Relaxed structures from a DFT study of a 5-layer stack of MoS2 in AbA CaC BcB CbC BaB stacking; sites lettered from the bottom, anions in capitals

They can include metastable forms, forms that only their symmetry keeps from distorting, and reference structures, such as a clean host or a free molecule. Many lattices were held, and may come from another functional.

A free-standing sheet (5 Mo and 10 S atoms), relaxed in r2SCAN+rVV10:
15
Lattice="2.7463 -1.5856 0 2.7463 1.5856 0 0 0 43" pbc="T T F"
S 0 0 7.506
Mo 1.831 0 9.065
S 0 0 10.623
S 3.662 0 13.724
Mo 0 0 15.283
S 3.662 0 16.84
S 1.831 0 19.932
Mo 3.662 0 21.491
S 1.831 0 23.05
S 3.662 0 26.163
Mo 1.831 0 27.722
S 3.662 0 29.28
S 1.831 0 32.382
Mo 0 0 33.94
S 1.831 0 35.499

A free-standing sheet (5 Mo and 10 S atoms), relaxed in rev-vdW-DF2:
15
Lattice="2.7394 -1.5816 0 2.7394 1.5816 0 0 0 43" pbc="T T F"
S 0 0 7.595
Mo 1.826 0 9.166
S 0 0 10.738
S 3.653 0 13.756
Mo 0 0 15.329
S 3.653 0 16.9
S 1.826 0 19.918
Mo 3.653 0 21.49
S 1.826 0 23.062
S 3.653 0 26.104
Mo 1.826 0 27.676
S 3.653 0 29.249
S 1.826 0 32.268
Mo 0 0 33.839
S 1.826 0 35.411

A free-standing sheet (5 Mo and 10 S atoms), relaxed in optB86b-vdW:
15
Lattice="2.7376 -1.5805 0 2.7376 1.5805 0 0 0 43" pbc="T T F"
S 0 0 7.557
Mo 1.825 0 9.129
S 0 0 10.701
S 3.65 0 13.737
Mo 0 0 15.31
S 3.65 0 16.882
S 1.825 0 19.917
Mo 3.65 0 21.49
S 1.825 0 23.063
S 3.65 0 26.122
Mo 1.825 0 27.695
S 3.65 0 29.268
S 1.825 0 32.305
Mo 0 0 33.877
S 1.825 0 35.449

A free-standing sheet (5 Mo and 10 S atoms), relaxed in LDA:
15
Lattice="2.7023 -1.5602 0 2.7023 1.5602 0 0 0 43" pbc="T T F"
S 0 0 7.906
Mo 1.802 0 9.464
S 0 0 11.021
S 3.603 0 13.914
Mo 0 0 15.474
S 3.603 0 17.031
S 1.802 0 19.928
Mo 3.603 0 21.487
S 1.802 0 23.045
S 3.603 0 25.974
Mo 1.802 0 27.533
S 3.603 0 29.091
S 1.802 0 31.986
Mo 0 0 33.544
S 1.802 0 35.101
